Relaxed crystal structures

Ga2TeSe4 (I4/m), relaxed in HSEsol:
{"group": "I4/m", "cell": {"a": 7.482, "c": 6.373}, "sites": [["Ga", "4d", 0, 0.5, 0.25], ["Te", "2a", 0, 0, 0], ["Se", "8h", 0.1738, 0.3309, 0]]}

Ga16WTe8Se31 (Cm), relaxed in HSEsol:
{"group": "Cm", "cell": {"a": 20.888, "b": 12.715, "c": 14.78, "beta": 134.69}, "sites": [["Ga", "4b", 0, 0.1185, 0], ["Ga", "4b", 0.0071, 0.3756, 0.9871], ["Ga", "4b", 0.0077, 0.3774, 0.4757], ["Ga", "4b", 0.01, 0.1268, 0.4921], ["Ga", "4b", 0.2552, 0.126, 0.9899], ["Ga", "4b", 0.2578, 0.126, 0.4891], ["Ga", "4b", 0.2629, 0.3741, 0.4928], ["Ga", "4b", 0.2631, 0.3756, 0.9944], ["W", "2a", 0.0442, 0, 0.1856], ["Te", "2a", 0.1804, 0, 0.2247], ["Te", "2a", 0.2547, 0, 0.7467], ["Te", "2a", 0.7605, 0, 0.2443], ["Te", "2a", 0.7613, 0, 0.731], ["Te", "4b", 0.0097, 0.2268, 0.2209], ["Te", "4b", 0.0104, 0.2517, 0.7448], ["Se", "2a", 0.0906, 0, 0.6646], ["Se", "2a", 0.1452, 0, 0.4335], ["Se", "2a", 0.1664, 0, 0.9766], ["Se", "2a", 0.3427, 0, 0.9843], ["Se", "2a", 0.3447, 0, 0.491], ["Se", "2a", 0.4221, 0, 0.3065], ["Se", "2a", 0.4231, 0, 0.8151], ["Se", "2a", 0.5886, 0, 0.1607], ["Se", "2a", 0.5928, 0, 0.6522], ["Se", "2a", 0.6723, 0, 0.4859], ["Se", "2a", 0.6733, 0, 0.9865], ["Se", "2a", 0.8522, 0, 0.4988], ["Se", "2a", 0.86, 0, 0.0057], ["Se", "2a", 0.9228, 0, 0.3195], ["Se", "2a", 0.9282, 0, 0.8193], ["Se", "4b", 0.092, 0.2417, 0.9962], ["Se", "4b", 0.0965, 0.2428, 0.4856], ["Se", "4b", 0.1749, 0.2532, 0.8188], ["Se", "4b", 0.1837, 0.2528, 0.3176], ["Se", "4b", 0.3406, 0.2486, 0.6633], ["Se", "4b", 0.35, 0.2529, 0.1654], ["Se", "4b", 0.4048, 0.2401, 0.9664], ["Se", "4b", 0.4244, 0.2455, 0.4895]]}

Ga16MoTe7Se32 (I4/m), relaxed in HSEsol:
{"group": "I4/m", "cell": {"a": 15.079, "c": 12.633}, "sites": [["Ga", "16i", 0.0013, 0.2473, 0.124], ["Ga", "16i", 0.0005, 0.7495, 0.3749], ["Mo", "2a", 0, 0, 0], ["Te", "2b", 0, 0, 0.5], ["Te", "4c", 0, 0.5, 0], ["Te", "8f", 0.25, 0.25, 0.25], ["Se", "8h", 0.0792, 0.8442, 0], ["Se", "8h", 0.0855, 0.3354, 0], ["Se", "8h", 0.1638, 0.5847, 0], ["Se", "8h", 0.3359, 0.4147, 0], ["Se", "16i", 0.0857, 0.6662, 0.2472], ["Se", "16i", 0.0866, 0.1648, 0.252]]}

Ga15SbTe8Se32 (I-4), relaxed in r2SCAN:
{"group": "I-4", "cell": {"a": 15.3, "c": 13.03}, "sites": [["Ga", "2a", 0, 0, 0], ["Ga", "2b", 0, 0, 0.5], ["Ga", "2c", 0, 0.5, 0.25], ["Ga", "4e", 0, 0, 0.25], ["Ga", "4f", 0, 0.5, 0.0089], ["Ga", "8g", 0.2478, 0.2497, 0.5043], ["Ga", "8g", 0.2479, 0.252, 0.7539], ["Sb", "2d", 0, 0.5, 0.75], ["Te", "8g", 0.0003, 0.751, 0.3728], ["Te", "8g", 0.0018, 0.2492, 0.8811], ["Se", "8g", 0.0834, 0.9156, 0.8746], ["Se", "8g", 0.0839, 0.0839, 0.6252], ["Se", "8g", 0.0851, 0.4142, 0.3707], ["Se", "8g", 0.0896, 0.5915, 0.6005], ["Se", "8g", 0.1642, 0.6643, 0.8721], ["Se", "8g", 0.1654, 0.1657, 0.378], ["Se", "8g", 0.1659, 0.1669, 0.8801], ["Se", "8g", 0.1669, 0.669, 0.3698]]}

BiGa15Te8Se32 (I-4), relaxed in HSEsol:
{"group": "I-4", "cell": {"a": 14.954, "c": 12.93}, "sites": [["Bi", "2a", 0, 0, 0], ["Ga", "2b", 0, 0, 0.5], ["Ga", "2c", 0, 0.5, 0.25], ["Ga", "2d", 0, 0.5, 0.75], ["Ga", "4e", 0, 0, 0.2597], ["Ga", "4f", 0, 0.5, 0.0001], ["Ga", "8g", 0.2474, 0.2476, 0.0052], ["Ga", "8g", 0.2474, 0.2507, 0.7555], ["Te", "8g", 0.0002, 0.749, 0.6224], ["Te", "8g", 0.0023, 0.2506, 0.1318], ["Se", "8g", 0.0838, 0.4133, 0.8753], ["Se", "8g", 0.0842, 0.4137, 0.3755], ["Se", "8g", 0.0858, 0.9115, 0.3797], ["Se", "8g", 0.0901, 0.904, 0.8477], ["Se", "8g", 0.1609, 0.1645, 0.8789], ["Se", "8g", 0.1625, 0.6656, 0.8711], ["Se", "8g", 0.1644, 0.666, 0.3682], ["Se", "8g", 0.1665, 0.1673, 0.3819]]}

BiGa15Te8Se32 (I-4), relaxed in r2SCAN:
{"group": "I-4", "cell": {"a": 15.309, "c": 13.054}, "sites": [["Bi", "2a", 0, 0, 0], ["Ga", "2b", 0, 0, 0.5], ["Ga", "2c", 0, 0.5, 0.25], ["Ga", "2d", 0, 0.5, 0.75], ["Ga", "4e", 0, 0, 0.2602], ["Ga", "4f", 0, 0.5, 0.0002], ["Ga", "8g", 0.2474, 0.2503, 0.7552], ["Ga", "8g", 0.2475, 0.2476, 0.0049], ["Te", "8g", 0.0005, 0.7487, 0.6223], ["Te", "8g", 0.0023, 0.2508, 0.1321], ["Se", "8g", 0.0833, 0.5842, 0.1246], ["Se", "8g", 0.0838, 0.4162, 0.8753], ["Se", "8g", 0.085, 0.0861, 0.6201], ["Se", "8g", 0.0905, 0.9076, 0.8474], ["Se", "8g", 0.164, 0.8358, 0.1213], ["Se", "8g", 0.1653, 0.3342, 0.6287], ["Se", "8g", 0.166, 0.3328, 0.1312], ["Se", "8g", 0.1672, 0.8302, 0.6185]]}

ScGa15Te8Se32 (I-4), relaxed in HSEsol:
{"group": "I-4", "cell": {"a": 15.021, "c": 12.794}, "sites": [["Sc", "2a", 0, 0, 0], ["Ga", "2b", 0, 0, 0.5], ["Ga", "2c", 0, 0.5, 0.25], ["Ga", "2d", 0, 0.5, 0.75], ["Ga", "4e", 0, 0, 0.2516], ["Ga", "4f", 0, 0.5, 0.0004], ["Ga", "8g", 0.2486, 0.2494, 0.9969], ["Ga", "8g", 0.2492, 0.7496, 0.2531], ["Te", "8g", 0.0003, 0.2499, 0.3761], ["Te", "8g", 0.0007, 0.251, 0.8726], ["Se", "8g", 0.085, 0.4144, 0.1249], ["Se", "8g", 0.0852, 0.4147, 0.6247], ["Se", "8g", 0.0852, 0.9138, 0.6242], ["Se", "8g", 0.0876, 0.9091, 0.136], ["Se", "8g", 0.1636, 0.1646, 0.1228], ["Se", "8g", 0.164, 0.6653, 0.1273], ["Se", "8g", 0.1645, 0.6647, 0.6288], ["Se", "8g", 0.1654, 0.8342, 0.3794]]}

InGa15Te8Se32 (I-4), relaxed in HSEsol:
{"group": "I-4", "cell": {"a": 15.053, "c": 12.811}, "sites": [["In", "2a", 0, 0, 0], ["Ga", "2b", 0, 0, 0.5], ["Ga", "2c", 0, 0.5, 0.25], ["Ga", "2d", 0, 0.5, 0.75], ["Ga", "4e", 0, 0, 0.2546], ["Ga", "4f", 0, 0.5, 0.0001], ["Ga", "8g", 0.2489, 0.2489, 0.0016], ["Ga", "8g", 0.2488, 0.2504, 0.7518], ["Te", "8g", 0.0002, 0.7493, 0.6237], ["Te", "8g", 0.0011, 0.2505, 0.1283], ["Se", "8g", 0.0849, 0.4149, 0.3752], ["Se", "8g", 0.0848, 0.4147, 0.8751], ["Se", "8g", 0.0859, 0.0859, 0.6228], ["Se", "8g", 0.0878, 0.9105, 0.8633], ["Se", "8g", 0.164, 0.1643, 0.8759], ["Se", "8g", 0.1644, 0.6648, 0.874], ["Se", "8g", 0.1651, 0.3347, 0.1274], ["Se", "8g", 0.1653, 0.8337, 0.6225]]}

Ga16Te8Se31S (Cm), relaxed in HSEsol:
{"group": "Cm", "cell": {"a": 21.244, "b": 12.722, "c": 15.015, "beta": 134.91}, "sites": [["Ga", "4b", 0, 0.1228, 0], ["Ga", "4b", 0.0002, 0.3744, 0.0023], ["Ga", "4b", 0.0002, 0.375, 0.5027], ["Ga", "4b", 0.0009, 0.1252, 0.5042], ["Ga", "4b", 0.2494, 0.3748, 0.5014], ["Ga", "4b", 0.25, 0.1247, 0.0027], ["Ga", "4b", 0.25, 0.125, 0.5025], ["Ga", "4b", 0.25, 0.3749, 0.0028], ["Te", "2a", 0.0003, 0, 0.2523], ["Te", "2a", 0.5001, 0, 0.2525], ["Te", "2a", 0.5, 0, 0.7525], ["Te", "2a", 0.9992, 0, 0.753], ["Te", "4b", 0.2502, 0.2495, 0.2523], ["Te", "4b", 0.2503, 0.2503, 0.7527], ["Se", "2a", 0.0859, 0, 0.5038], ["Se", "2a", 0.1645, 0, 0.8319], ["Se", "2a", 0.1649, 0, 0.3317], ["Se", "2a", 0.3352, 0, 0.1737], ["Se", "2a", 0.3351, 0, 0.6734], ["Se", "2a", 0.4143, 0, 0.5019], ["Se", "2a", 0.4149, 0, 0.0024], ["Se", "2a", 0.5857, 0, 0.0028], ["Se", "2a", 0.5859, 0, 0.5031], ["Se", "2a", 0.6645, 0, 0.3306], ["Se", "2a", 0.6649, 0, 0.8321], ["Se", "2a", 0.8342, 0, 0.6721], ["Se", "2a", 0.8353, 0, 0.1735], ["Se", "2a", 0.9145, 0, 0.0024], ["Se", "2a", 0.9159, 0, 0.5059], ["Se", "4b", 0.0853, 0.2476, 0.1714], ["Se", "4b", 0.0857, 0.2506, 0.6743], ["Se", "4b", 0.1643, 0.2496, 0.0023], ["Se", "4b", 0.164, 0.2499, 0.5017], ["Se", "4b", 0.3356, 0.2499, 0.0029], ["Se", "4b", 0.3356, 0.25, 0.503], ["Se", "4b", 0.4149, 0.2503, 0.831], ["Se", "4b", 0.4156, 0.2506, 0.3326], ["S", "2a", 0.0752, 0, 0.9929]]}

Ga15AlTe8Se32 (I-4), relaxed in HSEsol:
{"group": "I-4", "cell": {"a": 15.044, "c": 12.73}, "sites": [["Ga", "2a", 0, 0, 0], ["Ga", "2b", 0, 0, 0.5], ["Ga", "2c", 0, 0.5, 0.25], ["Ga", "4e", 0, 0, 0.2504], ["Ga", "4f", 0, 0.5, 0.5012], ["Ga", "8g", 0.2497, 0.25, 0.0003], ["Ga", "8g", 0.2498, 0.7499, 0.2497], ["Al", "2d", 0, 0.5, 0.75], ["Te", "8g", 0.0002, 0.2504, 0.3752], ["Te", "8g", 0.0001, 0.7505, 0.8746], ["Se", "8g", 0.0854, 0.0854, 0.625], ["Se", "8g", 0.085, 0.5854, 0.1245], ["Se", "8g", 0.0849, 0.5856, 0.626], ["Se", "8g", 0.0852, 0.9145, 0.875], ["Se", "8g", 0.1643, 0.3352, 0.1254], ["Se", "8g", 0.1643, 0.8353, 0.1248], ["Se", "8g", 0.1648, 0.6649, 0.8747], ["Se", "8g", 0.1647, 0.8352, 0.6246]]}
